Relaxed surfaces of GaRh2Ni5 (P4/mmm)

Miller indices refer to the conventional cell with roughly a = 3.6 Å, c = 7.1 Å. A slab's termination, or an adsorbate's site, needn't be the most stable one. Unless it was free, the lattice is the bulk crystal's, which may come from another functional.

A (001) slab with GaRh beyond the crystal's formula (Ga3Ni10Rh5, net moment 10.6 μB), relaxed in r2SCAN:
18
Lattice="3.581 0 0 0 3.581 0 0 0 29.1612" pbc="T T F"
Ga 0 0 7.18
Rh 1.791 1.791 7.203
Ni 1.791 0 9.086
Ni 0 1.791 9.086
Ni 0 0 10.904
Rh 1.791 1.791 10.866
Ni 1.791 0 12.661
Ni 0 1.791 12.661
Ga 0 0 14.581
Rh 1.791 1.791 14.581
Ni 1.791 0 16.5
Ni 0 1.791 16.5
Ni 0 0 18.258
Rh 1.791 1.791 18.295
Ni 1.791 0 20.076
Ni 0 1.791 20.076
Ga 0 0 21.981
Rh 1.791 1.791 21.958

A (001) slab with Ga3Ni4Rh3 beyond the crystal's formula (Ga4Ni9Rh5, net moment 8 μB), relaxed in r2SCAN:
18
Lattice="3.581 0 0 0 3.581 0 0 0 29.1612" pbc="T T F"
Ga 0 0 7.086
Rh 1.791 1.791 7.114
Ni 1.791 0 8.971
Ni 0 1.791 8.971
Ga 0 0 10.871
Rh 1.791 1.791 10.867
Ni 1.791 0 12.799
Ni 0 1.791 12.799
Ni 0 0 14.581
Rh 1.791 1.791 14.581
Ni 1.791 0 16.362
Ni 0 1.791 16.362
Ga 0 0 18.29
Rh 1.791 1.791 18.294
Ni 1.791 0 20.191
Ni 0 1.791 20.191
Rh 1.791 1.791 22.047
Ga 0 0 22.076

A (001) slab with Ga2Ni2 beyond the crystal's formula (Ga6Ni22Rh8, net moment 20.2 μB), relaxed in r2SCAN:
36
Lattice="3.581 0 0 0 7.162 0 0 0 29.1612" pbc="T T F"
Rh 1.791 5.372 7.205
Ga 0 0.032 7.27
Ga 0 3.549 7.27
Ni 1.791 1.791 7.376
Ni 1.791 0.003 9.088
Ni 0 1.791 9.08
Ni 1.791 3.578 9.088
Ni 0 5.372 9.094
Ni 0 0.001 10.905
Rh 1.791 1.791 10.857
Ni 0 3.58 10.905
Rh 1.791 5.372 10.867
Ni 1.791 0.001 12.66
Ni 0 1.791 12.653
Ni 1.791 3.58 12.66
Ni 0 5.372 12.666
Ga 0 0 14.581
Rh 1.791 1.791 14.577
Ga 0 3.581 14.581
Rh 1.791 5.372 14.585
Ni 1.791 -0.001 16.501
Ni 0 1.791 16.495
Ni 1.791 3.582 16.501
Ni 0 5.372 16.508
Rh 1.791 1.791 18.294
Ni 0 3.582 18.256
Rh 1.791 5.372 18.304
Ni 0 7.161 18.256
Ni 0 1.791 20.067
Ni 1.791 3.584 20.073
Ni 0 5.372 20.081
Ni 1.791 7.159 20.073
Ni 1.791 5.372 21.785
Ga 0 3.613 21.891
Ga 0 7.13 21.891
Rh 1.791 1.791 21.956
